Relaxed surfaces of ZrFe3 (P-4m2)

Miller indices refer to the conventional cell with roughly a = 4.9 Å, c = 7.0 Å. A slab's termination, or an adsorbate's site, needn't be the most stable one. Unless it was free, the lattice is the bulk crystal's, which may come from another functional.

A (211) slab (45 Fe and 15 Zr atoms, net moment 98.9 μB), relaxed in r2SCAN with the first 22 atoms held:
60
Lattice="8.5712 0 0 -2.8722 9.4678 0 0 0 24.7555" pbc="T T F"
Fe 4.272 3.889 10.914
Fe 2.847 8.593 10.933
Fe 0 2.58 11.715
Zr -1.436 7.314 11.715
Fe 2.835 2.152 11.977
Fe 2.133 4.514 11.966
Fe 6.443 4.5 11.975
Fe 1.436 6.887 11.976
Fe 0.721 9.246 11.995
Fe 4.983 9.26 11.986
Zr 4.192 6.505 12.21
Zr 5.804 1.666 12.275
Fe 1.423 0.445 13.022
Fe -0.003 5.149 13.04
Zr 4.286 3.869 13.823
Fe 2.849 8.603 13.823
Fe 3.593 1.056 14.083
Fe 7.855 1.07 14.074
Fe 7.157 3.443 14.084
Fe 2.133 5.816 14.094
Fe 6.443 5.801 14.102
Fe 5.684 8.175 14.085
Zr -1.383 4.766 7.468
Fe 5.077 6.732 7.718
Fe 2.062 1.894 7.783
Fe 6.424 1.914 7.812
Fe 1.404 4.292 7.818
Fe -0.079 8.998 7.798
Fe 0.794 6.599 7.923
Fe -2.844 9.404 7.88
Zr 4.163 4.085 8.089
Zr 2.927 8.444 8.077
Fe -0.026 2.56 8.793
Fe -1.435 7.307 8.801
Zr 4.299 1.303 9.566
Fe 2.827 6.033 9.726
Fe 6.432 3.242 9.849
Fe 7.146 0.854 9.863
Fe 2.128 3.229 9.866
Fe 5.693 5.595 9.852
Fe 4.97 7.935 9.87
Fe 0.727 7.953 9.867
Zr 1.364 0.49 10.159
Zr 0.065 5.095 10.187
Zr 1.353 3.037 14.284
Zr 0.075 7.713 14.345
Fe 4.285 6.464 15.136
Fe 5.713 1.703 15.157
Fe 0.052 5.171 15.757
Zr 1.476 0.437 16.027
Fe 2.853 4.731 16.149
Fe 2.129 7.101 16.117
Fe 1.421 9.404 16.145
Fe -0.698 2.391 16.167
Fe 3.553 2.413 16.18
Fe -2.098 7.087 16.159
Zr 4.155 8.987 16.394
Zr 5.875 4.352 16.475
Fe 1.328 3.187 17.092
Fe 0.021 7.512 17.114

A (101) slab (27 Fe and 9 Zr atoms, net moment 60.1 μB), relaxed in r2SCAN with the first 12 atoms held:
36
Lattice="4.942 0 0 0 8.5712 0 0 0 25.6137" pbc="T T F"
Fe 2.471 5.725 11.538
Fe 1.224 7.85 11.54
Fe 3.718 7.85 11.54
Fe 0 1.449 11.573
Fe 1.224 3.589 11.557
Fe 3.718 3.589 11.557
Zr 0 5.64 13.005
Zr 2.471 1.53 13.128
Fe 0 0.038 13.574
Fe 2.471 4.286 13.576
Fe 0 2.872 14.076
Zr 2.471 7.158 14.076
Fe 2.471 0.015 7.544
Fe 1.244 2.156 7.579
Fe 3.698 2.156 7.579
Fe 0 4.322 7.627
Fe 1.217 6.412 7.587
Fe 3.725 6.412 7.587
Zr 0 8.498 8.949
Zr 2.471 4.367 9.018
Fe 0 2.891 9.548
Fe 2.471 7.133 9.536
Zr 2.471 1.437 10.047
Fe 0 5.719 10.044
Fe 1.231 0.749 15.576
Fe 3.711 0.749 15.576
Fe 2.471 2.891 15.593
Fe 1.234 5.002 15.6
Fe 3.708 5.002 15.6
Fe 0 7.162 15.6
Zr 0 2.818 16.982
Zr 2.471 7.245 17.154
Fe 2.471 1.445 17.64
Fe 0 5.758 17.626
Fe 0 0.043 17.715
Zr 2.471 4.302 18.098

A (100) slab (27 Fe and 9 Zr atoms, net moment 58.9 μB), relaxed in r2SCAN with the first 12 atoms held:
36
Lattice="4.942 0 0 0 7.003 0 0 0 28.6023" pbc="T T F"
Fe 0 0 12.442
Fe 1.224 2.605 12.442
Fe 3.718 2.605 12.442
Zr 2.471 5.36 12.442
Fe 2.471 0.867 13.666
Fe 0 4.398 13.666
Zr 0 1.643 14.913
Zr 2.471 3.501 14.913
Fe 1.224 6.136 14.913
Fe 3.718 6.136 14.913
Fe 2.471 0.867 16.16
Fe 0 4.398 16.16
Fe 1.202 2.532 7.549
Fe 3.74 2.532 7.549
Zr 2.471 5.461 7.492
Fe 0 0.08 7.843
Fe 0 4.44 8.636
Fe 2.471 0.838 8.705
Zr 2.471 3.51 9.922
Fe 1.226 6.129 9.983
Fe 3.716 6.129 9.983
Zr 0 1.678 10.054
Fe 2.471 0.862 11.24
Fe 0 4.402 11.22
Fe 1.229 2.61 17.395
Fe 3.713 2.61 17.395
Zr 2.471 5.347 17.367
Fe 0 7 17.359
Fe 2.471 0.872 18.623
Fe 0 4.39 18.623
Zr 0 1.65 19.786
Fe 1.225 6.127 19.819
Fe 3.717 6.127 19.819
Zr 2.471 3.567 19.919
Fe 2.471 0.858 21.002
Fe 0 4.38 21.019

A (101) slab (27 Fe and 9 Zr atoms, net moment 60.1 μB), relaxed in r2SCAN with the first 12 atoms held:
36
Lattice="4.942 0 0 0 8.5712 0 0 0 25.6823" pbc="T T F"
Zr 0 5.64 11.538
Zr 2.471 1.53 11.662
Fe 0 0.038 12.107
Fe 2.471 4.286 12.109
Fe 0 2.872 12.609
Zr 2.471 7.158 12.609
Fe 1.224 0.739 14.128
Fe 3.718 0.739 14.128
Fe 2.471 2.875 14.109
Fe 1.224 5.001 14.111
Fe 3.718 5.001 14.111
Fe 0 7.171 14.144
Zr 0 8.247 7.626
Zr 2.471 4.522 7.669
Fe 0 2.93 8.02
Fe 2.471 7.166 8.101
Zr 2.471 1.463 8.54
Fe 0 5.652 8.775
Fe 0 1.44 10.059
Fe 1.228 3.585 10.063
Fe 3.714 3.585 10.063
Fe 2.471 5.725 10.084
Fe 1.224 7.859 10.082
Fe 3.718 7.859 10.082
Zr 0 2.803 15.568
Zr 2.471 7.241 15.678
Fe 2.471 1.438 16.139
Fe 0 5.755 16.151
Fe 0 0.032 16.701
Zr 2.471 4.306 16.795
Fe 2.471 0.022 18.073
Fe 1.2 2.104 18.08
Fe 3.742 2.104 18.08
Fe 0 4.289 18.119
Fe 1.222 6.529 18.091
Fe 3.72 6.529 18.091

A (102) slab (36 Fe and 12 Zr atoms, net moment 80.3 μB), relaxed in r2SCAN with the first 18 atoms held:
48
Lattice="4.942 0 0 0 12.1134 0 0 0 25.7344" pbc="T T F"
Fe 1.224 9.587 11.068
Fe 3.718 9.587 11.068
Zr 0 7.015 11.712
Fe 0 4.049 11.799
Fe 2.471 5.548 11.799
Fe 0 11.622 11.823
Fe 1.224 1.531 12.52
Fe 3.718 1.531 12.52
Fe 2.471 3.551 13.214
Zr 2.471 8.089 13.228
Fe 0 9.624 13.238
Zr 2.471 11.179 13.315
Fe 1.224 5.555 13.925
Fe 3.718 5.555 13.925
Zr 0 2.982 14.569
Fe 0 0.016 14.656
Fe 2.471 1.516 14.656
Fe 0 7.59 14.68
Zr 2.471 4.078 7.503
Fe 0 5.733 7.604
Fe 2.471 11.635 7.586
Zr 2.471 7.274 7.705
Fe 1.266 1.537 8.27
Fe 3.676 1.537 8.27
Zr 0 10.977 8.819
Fe 0 3.562 8.938
Fe 2.471 9.593 8.93
Fe 0 8.01 9.13
Fe 1.235 5.571 9.645
Fe 3.707 5.571 9.645
Zr 2.471 0.007 10.364
Fe 0 1.549 10.375
Fe 2.471 7.586 10.357
Zr 2.471 3.118 10.461
Fe 1.221 9.643 15.385
Fe 3.721 9.643 15.385
Fe 0 5.569 16.088
Zr 2.471 7.149 16.1
Fe 2.471 11.633 16.124
Zr 2.471 4.011 16.264
Fe 1.186 1.499 16.73
Fe 3.756 1.499 16.73
Fe 0 8.153 17.164
Zr 0 11.106 17.428
Fe 2.471 9.528 17.524
Fe 0 3.554 17.558
Fe 1.181 5.847 18.115
Fe 3.761 5.847 18.115

A (103) slab (45 Fe and 15 Zr atoms, net moment 99.2 μB), relaxed in r2SCAN with the first 18 atoms held:
60
Lattice="4.942 0 0 0 16.3967 0 0 0 25.5897" pbc="T T F"
Zr 0 10.396 10.845
Zr 2.471 2.289 11.04
Fe 2.471 6.723 11.721
Fe 0 14.913 11.758
Fe 0 2.991 12.526
Zr 2.471 11.189 12.526
Fe 1.224 0.386 12.797
Fe 3.718 0.386 12.797
Fe 2.471 4.468 12.787
Fe 1.224 8.572 12.771
Fe 3.718 8.572 12.771
Fe 0 12.699 12.803
Zr 0 5.927 12.956
Zr 2.471 14.217 13.15
Fe 2.471 2.255 13.832
Fe 0 10.445 13.868
Zr 2.471 6.721 14.636
Fe 0 14.919 14.636
Fe 2.471 15.685 7.599
Zr 2.471 3.721 8.268
Fe 2.471 13.414 8.517
Fe 1.263 1.137 8.621
Fe 3.679 1.137 8.621
Fe 1.219 9.381 8.584
Fe 3.723 9.381 8.584
Fe 0 11.874 8.608
Fe 0 5.352 8.675
Zr 0 14.851 8.73
Zr 2.471 6.825 8.953
Fe 0 3.012 9.62
Fe 2.471 11.211 9.568
Zr 2.471 15.661 10.418
Fe 0 7.436 10.467
Fe 1.229 13.057 10.649
Fe 3.713 13.057 10.649
Fe 0 0.78 10.695
Fe 1.237 4.867 10.663
Fe 3.705 4.867 10.663
Fe 2.471 8.937 10.654
Fe 1.233 4.101 14.91
Fe 3.709 4.101 14.91
Fe 0 8.226 14.919
Fe 1.223 12.334 14.912
Fe 3.719 12.334 14.912
Fe 2.471 16.381 14.893
Zr 0 1.459 15.042
Zr 2.471 9.754 15.223
Fe 0 5.975 16.023
Fe 2.471 14.159 15.982
Fe 0 10.574 16.431
Zr 2.471 2.187 16.793
Fe 1.193 16.008 16.917
Fe 3.749 16.008 16.917
Fe 0 3.683 17.012
Fe 1.244 7.912 16.983
Fe 3.698 7.912 16.983
Fe 2.471 11.85 17.004
Zr 0 13.413 17.178
Zr 2.471 5.282 17.331
Fe 0 1.463 17.96

A (211) slab (45 Fe and 15 Zr atoms, net moment 99.6 μB), relaxed in r2SCAN with the first 22 atoms held:
60
Lattice="8.5712 0 0 -2.8722 9.4678 0 0 0 24.7913" pbc="T T F"
Fe 2.835 2.152 10.671
Fe 2.133 4.514 10.66
Fe 6.443 4.5 10.669
Fe 1.436 6.887 10.67
Fe 0.721 9.246 10.688
Fe 4.983 9.26 10.68
Zr 4.192 6.505 10.904
Zr 5.804 1.666 10.968
Fe 1.423 0.445 11.715
Fe -0.003 5.149 11.734
Zr 4.286 3.869 12.517
Fe 2.849 8.603 12.517
Fe 3.593 1.056 12.777
Fe 7.855 1.07 12.768
Fe 7.157 3.443 12.778
Fe 2.133 5.816 12.788
Fe 6.443 5.801 12.796
Fe 5.684 8.175 12.779
Zr 1.343 3.061 13.011
Zr 0.082 7.689 13.076
Fe 5.719 1.705 13.842
Fe 4.272 6.469 13.823
Fe 0.005 2.575 7.635
Fe -1.444 7.318 7.627
Zr 4.37 1.307 8.237
Fe 7.16 0.909 8.629
Fe 2.121 3.238 8.563
Fe 6.481 3.189 8.645
Fe 5.658 5.6 8.566
Fe 2.84 5.999 8.607
Fe 0.717 7.924 8.57
Fe 4.939 7.916 8.554
Zr 1.362 0.504 8.844
Zr 0.044 5.083 8.817
Fe 4.28 3.866 9.608
Fe 2.837 8.612 9.615
Zr -1.438 7.307 10.397
Fe -0.004 2.589 10.453
Zr 1.441 0.431 14.624
Fe 0.01 5.164 14.597
Fe -0.71 2.376 14.92
Fe 3.576 2.36 14.894
Fe 2.842 4.738 14.907
Fe -2.124 7.086 14.879
Fe 2.152 7.082 14.901
Fe 1.429 9.46 14.874
Zr 4.2 9.061 15.079
Zr 5.793 4.269 15.15
Fe 1.423 3.006 15.991
Fe 0.034 7.746 15.971
Fe 5.607 1.681 16.392
Zr 4.33 6.467 16.795
Fe 3.685 3.653 16.931
Fe -1.366 5.988 16.858
Fe -2.101 8.422 16.901
Fe -0.042 1.256 16.964
Fe -0.765 3.66 16.958
Fe 2.192 8.428 16.955
Zr 1.35 5.536 17.158
Zr 2.98 0.903 17.25

A (102) slab (36 Fe and 12 Zr atoms, net moment 79.2 μB), relaxed in r2SCAN with the first 18 atoms held:
48
Lattice="4.942 0 0 0 12.1134 0 0 0 25.7306" pbc="T T F"
Zr 2.471 4.057 11.065
Fe 0 5.592 11.075
Fe 2.471 11.632 11.051
Zr 2.471 7.147 11.152
Fe 1.224 1.522 11.762
Fe 3.718 1.522 11.762
Zr 0 11.063 12.405
Fe 0 3.557 12.516
Fe 0 8.097 12.493
Fe 2.471 9.597 12.493
Fe 1.224 5.58 13.214
Fe 3.718 5.58 13.214
Zr 2.471 0.024 13.922
Fe 0 1.559 13.932
Fe 2.471 7.6 13.908
Zr 2.471 3.115 14.009
Fe 1.224 9.603 14.619
Fe 3.718 9.603 14.619
Fe 1.248 1.393 7.643
Fe 3.694 1.393 7.643
Fe 2.471 3.55 8.162
Zr 2.471 8.003 8.156
Fe 0 9.67 8.29
Zr 2.471 11.144 8.348
Fe 1.271 5.582 8.964
Fe 3.671 5.582 8.964
Zr 0 3.002 9.502
Fe 2.471 1.515 9.648
Fe 0 7.588 9.63
Fe 0 0.001 9.673
Fe 1.235 9.596 10.342
Fe 3.707 9.596 10.342
Zr 0 7.045 15.24
Fe 0 4.065 15.342
Fe 2.471 5.563 15.342
Fe 0 11.635 15.377
Fe 1.227 1.591 16.048
Fe 3.715 1.591 16.048
Fe 2.471 3.579 16.786
Zr 2.471 8.055 16.838
Fe 0 9.621 16.813
Zr 2.471 11.213 16.861
Fe 1.194 5.557 17.4
Fe 3.748 5.557 17.4
Fe 0 0.274 17.804
Zr 0 3.079 18.1
Fe 0 7.563 18.107
Fe 2.471 1.51 18.217

A (201) slab (45 Fe and 15 Zr atoms, net moment 99.1 μB), relaxed in r2SCAN with the first 21 atoms held:
60
Lattice="4.942 0 0 0 14.8523 0 0 0 26.3309" pbc="T T F"
Fe 0 13.208 11.293
Fe 0 2.91 11.602
Fe 0 10.344 11.581
Zr 0 7.331 11.84
Fe 1.224 0.812 12.16
Fe 3.718 0.812 12.16
Zr 2.471 9.084 12.459
Fe 2.471 13.618 12.736
Fe 2.471 6.184 12.758
Zr 2.471 3.41 13.077
Fe 1.224 11.568 13.335
Fe 3.718 11.568 13.335
Fe 0 4.96 13.624
Fe 0 2.095 13.911
Fe 0 9.514 13.932
Zr 0 13.935 14.17
Fe 1.224 7.416 14.491
Fe 3.718 7.416 14.491
Zr 2.471 0.835 14.789
Fe 2.471 5.37 15.066
Fe 2.471 12.788 15.088
Fe 1.285 2.492 7.612
Fe 3.657 2.492 7.612
Zr 2.471 10.737 7.871
Fe 2.471 0.382 8.07
Fe 2.471 7.814 8.156
Zr 2.471 5.093 8.383
Fe 1.25 13.134 8.723
Fe 3.692 13.134 8.723
Fe 0 3.806 9.187
Fe 0 6.613 9.172
Fe 0 11.164 9.271
Zr 0 0.707 9.477
Fe 1.224 9.072 9.801
Fe 3.718 9.072 9.801
Zr 2.471 2.502 10.126
Fe 2.471 7.015 10.393
Fe 2.471 14.434 10.416
Zr 2.471 11.64 10.775
Fe 1.229 4.965 10.983
Fe 3.713 4.965 10.983
Zr 2.471 10.019 15.382
Fe 1.236 3.301 15.67
Fe 3.706 3.301 15.67
Fe 0 11.57 15.892
Fe 0 1.236 16.214
Fe 0 8.692 16.242
Zr 0 5.69 16.459
Fe 1.227 14.027 16.824
Fe 3.715 14.027 16.824
Zr 2.471 7.507 17.2
Fe 2.471 4.519 17.445
Fe 2.471 11.998 17.386
Zr 2.471 1.632 17.758
Fe 0 3.121 17.929
Fe 1.197 10.015 17.91
Fe 3.745 10.015 17.91
Fe 0 0.625 18.518
Fe 0 7.835 18.468
Zr 0 12.421 18.647

A (103) slab (45 Fe and 15 Zr atoms, net moment 99.7 μB), relaxed in r2SCAN with the first 22 atoms held:
60
Lattice="4.942 0 0 0 16.3967 0 0 0 24.8718" pbc="T T F"
Fe 0 0.771 10.693
Fe 1.224 4.855 10.686
Fe 3.718 4.855 10.686
Fe 2.471 8.936 10.676
Fe 1.224 13.041 10.66
Fe 3.718 13.041 10.66
Zr 0 10.396 10.845
Zr 2.471 2.289 11.04
Fe 2.471 6.723 11.721
Fe 0 14.913 11.758
Fe 0 2.991 12.526
Zr 2.471 11.189 12.526
Fe 1.224 0.386 12.797
Fe 3.718 0.386 12.797
Fe 2.471 4.468 12.787
Fe 1.224 8.572 12.771
Fe 3.718 8.572 12.771
Fe 0 12.699 12.803
Zr 0 5.927 12.956
Zr 2.471 14.217 13.15
Fe 2.471 2.255 13.832
Fe 0 10.445 13.868
Fe 2.471 15.669 7.601
Fe 0 7.456 7.698
Zr 2.471 3.688 8.258
Fe 2.471 13.388 8.513
Fe 1.263 1.129 8.617
Fe 3.679 1.129 8.617
Fe 0 5.278 8.635
Fe 1.197 9.352 8.586
Fe 3.745 9.352 8.586
Fe 0 11.918 8.594
Zr 0 14.838 8.729
Zr 2.471 6.801 8.922
Fe 0 2.991 9.641
Fe 2.471 11.195 9.608
Fe 0 7.464 10.444
Zr 2.471 15.65 10.415
Zr 2.471 6.72 14.624
Fe 0 14.909 14.639
Fe 1.235 4.101 14.905
Fe 3.707 4.101 14.905
Fe 0 8.226 14.916
Fe 1.224 12.328 14.909
Fe 3.718 12.328 14.909
Fe 2.471 16.384 14.897
Zr 0 1.468 15.045
Zr 2.471 9.749 15.216
Fe 0 5.988 16.013
Fe 2.471 14.142 15.983
Fe 0 10.566 16.441
Zr 2.471 2.212 16.796
Fe 1.211 15.979 16.894
Fe 3.731 15.979 16.894
Fe 0 3.702 16.966
Fe 1.246 7.92 16.974
Fe 3.696 7.92 16.974
Fe 2.471 11.821 16.989
Zr 0 13.387 17.156
Zr 2.471 5.272 17.3

A (212) slab (54 Fe and 18 Zr atoms, net moment 118.9 μB), relaxed in r2SCAN with the first 28 atoms held:
72
Lattice="8.5712 0 0 -2.8495 10.6769 0 0 0 26.2296" pbc="T T F"
Zr 5.64 2.649 11.187
Zr -1.413 5.342 11.245
Fe 5.001 9.33 11.238
Fe 0.739 9.336 11.254
Fe 0.038 2.864 11.715
Fe -1.4 8.21 11.732
Zr 1.53 0.408 12.237
Fe 2.872 3.054 12.179
Fe 0.739 7.071 12.179
Fe 5.001 7.064 12.164
Fe 2.875 5.909 12.633
Fe 4.286 0.578 12.651
Zr 7.158 0.767 13.114
Fe 0.739 4.761 13.123
Fe 5.001 4.756 13.107
Zr 2.79 8.751 13.056
Fe 7.171 3.635 13.601
Fe 5.759 8.966 13.584
Fe 0.739 2.496 14.048
Fe 5.001 2.489 14.033
Fe 0.023 9.156 14.048
Zr -1.32 6.51 14.106
Fe 2.875 1.334 14.502
Fe 1.437 6.679 14.52
Zr 2.79 4.176 14.925
Fe 0.739 0.186 14.992
Fe 5.001 0.181 14.976
Zr 4.308 6.869 14.983
Zr 1.445 3.712 7.628
Fe -0.635 7.861 7.607
Fe 3.247 1.304 8.012
Fe 1.434 6.593 8.091
Fe -0.672 5.5 8.484
Fe 3.516 5.497 8.455
Zr 1.615 9.448 8.56
Fe 5.72 1.413 8.774
Fe 5.723 4.312 8.861
Fe 4.313 9.787 8.887
Fe -0.704 3.223 9.343
Zr 5.601 7.257 9.321
Zr -1.418 10.036 9.271
Fe 3.598 3.222 9.368
Fe 0.022 7.451 9.847
Fe 1.478 2.116 9.859
Fe 3.604 0.94 10.317
Fe 7.862 0.963 10.28
Zr 1.527 4.953 10.411
Fe 2.839 7.594 10.426
Fe 4.292 5.156 10.753
Fe 2.888 10.456 10.787
Fe 4.302 9.725 15.431
Fe 5.752 4.389 15.465
Fe 0.036 4.582 15.85
Zr 7.26 1.966 15.931
Fe -2.143 8.603 15.909
Fe 2.149 8.597 15.921
Fe 1.485 2.066 16.409
Fe 0.012 7.463 16.374
Fe 2.157 6.313 16.821
Zr -0.02 10.225 16.812
Fe 6.444 6.308 16.867
Zr 4.344 2.343 16.969
Fe 4.307 5.189 17.305
Fe 2.962 10.546 17.287
Fe 5.671 10.622 17.476
Fe 2.111 4.079 17.657
Fe 6.549 4.026 17.751
Zr 4.24 8.09 17.816
Fe 0.078 2.925 18.145
Fe -1.63 8.357 18.195
Zr 0.065 5.755 18.472
Fe 6.661 1.626 18.597

A (212) slab (54 Fe and 18 Zr atoms, net moment 118.7 μB), relaxed in r2SCAN with the first 30 atoms held:
72
Lattice="8.5712 0 0 -2.8495 10.6769 0 0 0 25.8173" pbc="T T F"
Fe 3.589 0.969 10.784
Fe 7.85 0.962 10.769
Zr 1.53 4.983 10.841
Fe 2.872 7.629 10.784
Fe 2.875 10.484 11.238
Fe 4.286 5.152 11.256
Zr 5.64 2.649 11.661
Zr -1.413 5.342 11.719
Fe 0.739 9.336 11.728
Fe 5.001 9.33 11.712
Fe 0.038 2.864 12.188
Fe -1.4 8.21 12.205
Fe 5.001 7.064 12.638
Zr 1.53 0.408 12.71
Fe 2.872 3.054 12.653
Fe 0.739 7.071 12.653
Fe 4.286 0.578 13.125
Fe 2.875 5.909 13.107
Zr 2.79 8.751 13.53
Zr 7.158 0.767 13.588
Fe 0.739 4.761 13.596
Fe 5.001 4.756 13.581
Fe 7.171 3.635 14.074
Fe 5.759 8.966 14.057
Fe 0.739 2.496 14.522
Fe 5.001 2.489 14.507
Fe 0.023 9.156 14.522
Zr -1.32 6.51 14.579
Fe 2.875 1.334 14.976
Fe 1.437 6.679 14.994
Fe 7.099 3.465 7.625
Fe 5.767 8.957 7.705
Zr 1.422 3.909 7.95
Fe -0.608 7.823 8.048
Fe 3.538 7.815 8.027
Zr -0.197 1.153 8.063
Fe 2.913 1.379 8.482
Fe 1.501 6.72 8.601
Fe -0.668 5.499 8.909
Zr 1.591 9.576 8.93
Fe 3.541 5.548 8.956
Fe 5.686 1.609 9.129
Fe 4.287 9.722 9.34
Fe 5.709 4.325 9.375
Zr 5.642 7.192 9.744
Fe 3.571 3.248 9.812
Zr -1.396 9.922 9.829
Fe -0.707 3.245 9.854
Fe 1.445 2.118 10.295
Fe 0.038 7.455 10.326
Zr 2.795 4.159 15.382
Zr 4.298 6.87 15.439
Fe 0.771 0.164 15.452
Fe 4.992 0.2 15.48
Fe 5.747 4.385 15.941
Fe 4.307 9.722 15.888
Fe 0.05 4.638 16.34
Zr 7.259 1.966 16.409
Fe -2.104 8.571 16.427
Fe 2.145 8.592 16.395
Fe 0.013 7.367 16.817
Fe 1.436 2.059 16.888
Zr 0.001 10.171 17.245
Fe 2.188 6.297 17.291
Fe 6.411 6.323 17.322
Zr 4.285 2.34 17.385
Fe 4.272 5.157 17.747
Fe 3.036 10.544 17.769
Fe 5.682 10.58 17.827
Fe 1.979 4.066 18.076
Fe 6.715 4.057 18.063
Zr 4.315 8.126 18.233

A (201) slab (45 Fe and 15 Zr atoms, net moment 99.7 μB), relaxed in r2SCAN with the first 24 atoms held:
60
Lattice="4.942 0 0 0 14.8523 0 0 0 26.3528" pbc="T T F"
Fe 0 4.96 10.995
Fe 0 2.095 11.283
Fe 0 9.514 11.304
Zr 0 13.935 11.542
Fe 1.224 7.416 11.862
Fe 3.718 7.416 11.862
Zr 2.471 0.835 12.16
Fe 2.471 5.37 12.438
Fe 2.471 12.788 12.46
Zr 2.471 10.014 12.779
Fe 1.224 3.32 13.037
Fe 3.718 3.32 13.037
Fe 0 11.563 13.325
Fe 0 1.266 13.634
Fe 0 8.699 13.613
Zr 0 5.687 13.872
Fe 1.224 14.02 14.192
Fe 3.718 14.02 14.192
Zr 2.471 7.439 14.491
Fe 2.471 4.54 14.79
Fe 2.471 11.974 14.768
Zr 2.471 1.765 15.109
Fe 1.224 9.924 15.367
Fe 3.718 9.924 15.367
Zr 2.471 2.433 7.577
Fe 2.471 7.008 7.885
Fe 2.471 14.377 7.877
Zr 2.471 11.752 8.134
Fe 1.247 4.899 8.419
Fe 3.695 4.899 8.419
Fe 0 10.409 8.923
Fe 0 13.193 8.889
Fe 0 2.919 8.959
Zr 0 7.298 9.254
Fe 1.221 0.818 9.504
Fe 3.721 0.818 9.504
Zr 2.471 9.126 9.802
Fe 2.471 6.184 10.129
Fe 2.471 13.621 10.125
Zr 2.471 3.379 10.468
Fe 1.227 11.571 10.693
Fe 3.715 11.571 10.693
Fe 0 3.326 15.6
Fe 0 0.434 15.967
Fe 0 7.878 15.964
Zr 0 12.316 16.151
Fe 1.233 5.801 16.548
Fe 3.709 5.801 16.548
Zr 2.471 14.056 16.987
Fe 2.471 3.746 17.086
Fe 2.471 11.097 17.121
Zr 2.471 8.33 17.486
Fe 1.2 1.751 17.625
Fe 3.742 1.751 17.625
Fe 0 9.897 17.687
Fe 0 7.209 18.231
Fe 0 14.413 18.307
Zr 0 4.132 18.352
Fe 1.164 12.192 18.733
Fe 3.778 12.192 18.733

A (001) slab (36 Fe and 12 Zr atoms, net moment 78.3 μB), relaxed in r2SCAN:
48
Lattice="6.989 0 0 0 6.989 0 0 0 29.0059" pbc="T T F"
Fe 0 0 8.004
Fe 2.546 0.803 8.369
Fe 0.803 2.546 8.369
Fe 6.186 4.443 8.369
Fe 4.443 6.186 8.369
Zr 5.17 1.819 9.143
Zr 1.819 5.17 9.143
Fe 0.872 0.872 10.145
Fe 2.621 2.621 10.106
Fe 4.368 4.368 10.106
Fe 6.117 6.117 10.145
Zr 3.495 0 11
Zr 0 3.495 11
Fe 6.118 0.871 11.91
Fe 4.359 2.63 11.893
Fe 2.63 4.359 11.893
Fe 0.871 6.118 11.91
Zr 1.744 1.744 12.869
Zr 5.245 5.245 12.869
Fe 4.373 0.882 13.634
Fe 6.107 2.616 13.634
Fe 0.882 4.373 13.634
Fe 2.616 6.107 13.634
Fe 0 0 14.509
Fe 3.495 3.495 14.497
Fe 2.612 0.879 15.372
Fe 0.879 2.612 15.372
Fe 6.11 4.377 15.372
Fe 4.377 6.11 15.372
Zr 5.239 1.75 16.136
Zr 1.75 5.239 16.136
Fe 0.865 0.865 17.113
Fe 2.623 2.623 17.095
Fe 4.366 4.366 17.095
Fe 6.124 6.124 17.113
Zr 3.495 0 18.006
Zr 0 3.495 18.006
Fe 6.116 0.873 18.9
Fe 4.366 2.623 18.861
Fe 2.623 4.366 18.861
Fe 0.873 6.116 18.9
Zr 1.676 1.676 19.863
Zr 5.313 5.313 19.863
Fe 4.297 0.948 20.637
Fe 6.041 2.692 20.637
Fe 0.948 4.297 20.637
Fe 2.692 6.041 20.637
Fe 3.495 3.495 21.002

A (113) slab (54 Fe and 18 Zr atoms, net moment 118.5 μB), relaxed in r2SCAN with the first 26 atoms held:
72
Lattice="6.989 0 0 3.4945 12.6074 0 0 0 26.6705" pbc="T T F"
Fe 6.107 1.236 11.406
Fe 4.36 7.523 11.382
Zr 6.989 8.741 11.646
Fe 2.613 3.638 11.887
Fe 4.36 9.958 11.911
Zr 8.736 11.226 12.221
Fe 6.123 6.057 12.361
Fe 4.377 12.376 12.386
Fe 3.495 0.984 12.617
Fe 0.882 2.199 12.848
Fe 2.629 8.519 12.873
Zr 5.242 3.35 13.013
Fe 7.855 4.617 13.323
Fe 6.107 10.937 13.347
Zr 3.495 5.835 13.588
Fe 6.107 0.732 13.828
Fe 7.855 7.053 13.852
Zr 5.242 8.32 14.162
Fe 2.629 3.151 14.303
Fe 7.871 9.471 14.327
Fe 3.495 10.686 14.558
Fe 6.123 5.613 14.814
Fe 7.871 11.901 14.789
Zr 1.747 0.444 14.954
Fe 4.36 1.711 15.264
Fe 2.613 8.032 15.288
Fe 0.948 0.828 7.659
Zr 3.622 1.827 7.853
Fe 2.696 9.21 8.072
Fe 7.867 3.189 8.152
Zr 5.289 4.552 8.376
Fe 7.951 5.567 8.545
Fe 6.081 11.944 8.53
Fe 6.142 1.812 9.027
Fe 7.902 7.957 9.029
Fe 3.397 6.859 9.06
Zr 5.239 9.116 9.139
Fe 2.689 4.144 9.408
Fe 7.855 10.407 9.45
Zr 3.409 11.67 9.576
Fe 6.108 6.537 9.898
Fe 4.355 0.266 9.977
Zr 1.752 1.539 10.301
Fe 4.39 2.695 10.437
Fe 2.62 8.971 10.434
Fe 6.981 3.892 10.694
Fe 4.388 5.112 10.902
Fe 6.1 11.409 10.896
Zr 8.694 6.22 11.129
Zr 6.975 2.927 15.518
Fe 4.362 4.139 15.768
Fe 6.126 10.432 15.802
Zr 1.686 5.43 16.009
Fe 4.366 6.545 16.233
Fe 6.116 0.249 16.278
Fe 6.979 7.769 16.483
Fe 2.615 2.701 16.736
Fe 4.373 8.963 16.756
Zr 8.811 10.145 16.908
Fe 4.377 11.385 17.211
Fe 6.095 5.136 17.288
Zr 3.425 0.003 17.564
Fe 0.877 1.263 17.724
Fe 2.593 7.484 17.669
Zr 5.212 2.553 18.006
Fe 6.262 9.649 18.019
Fe 7.888 3.721 18.149
Fe 3.354 4.867 18.102
Fe 7.922 6.105 18.589
Fe 9.586 12.408 18.587
Zr 5.102 7.086 18.725
Fe 2.691 2.445 19.096
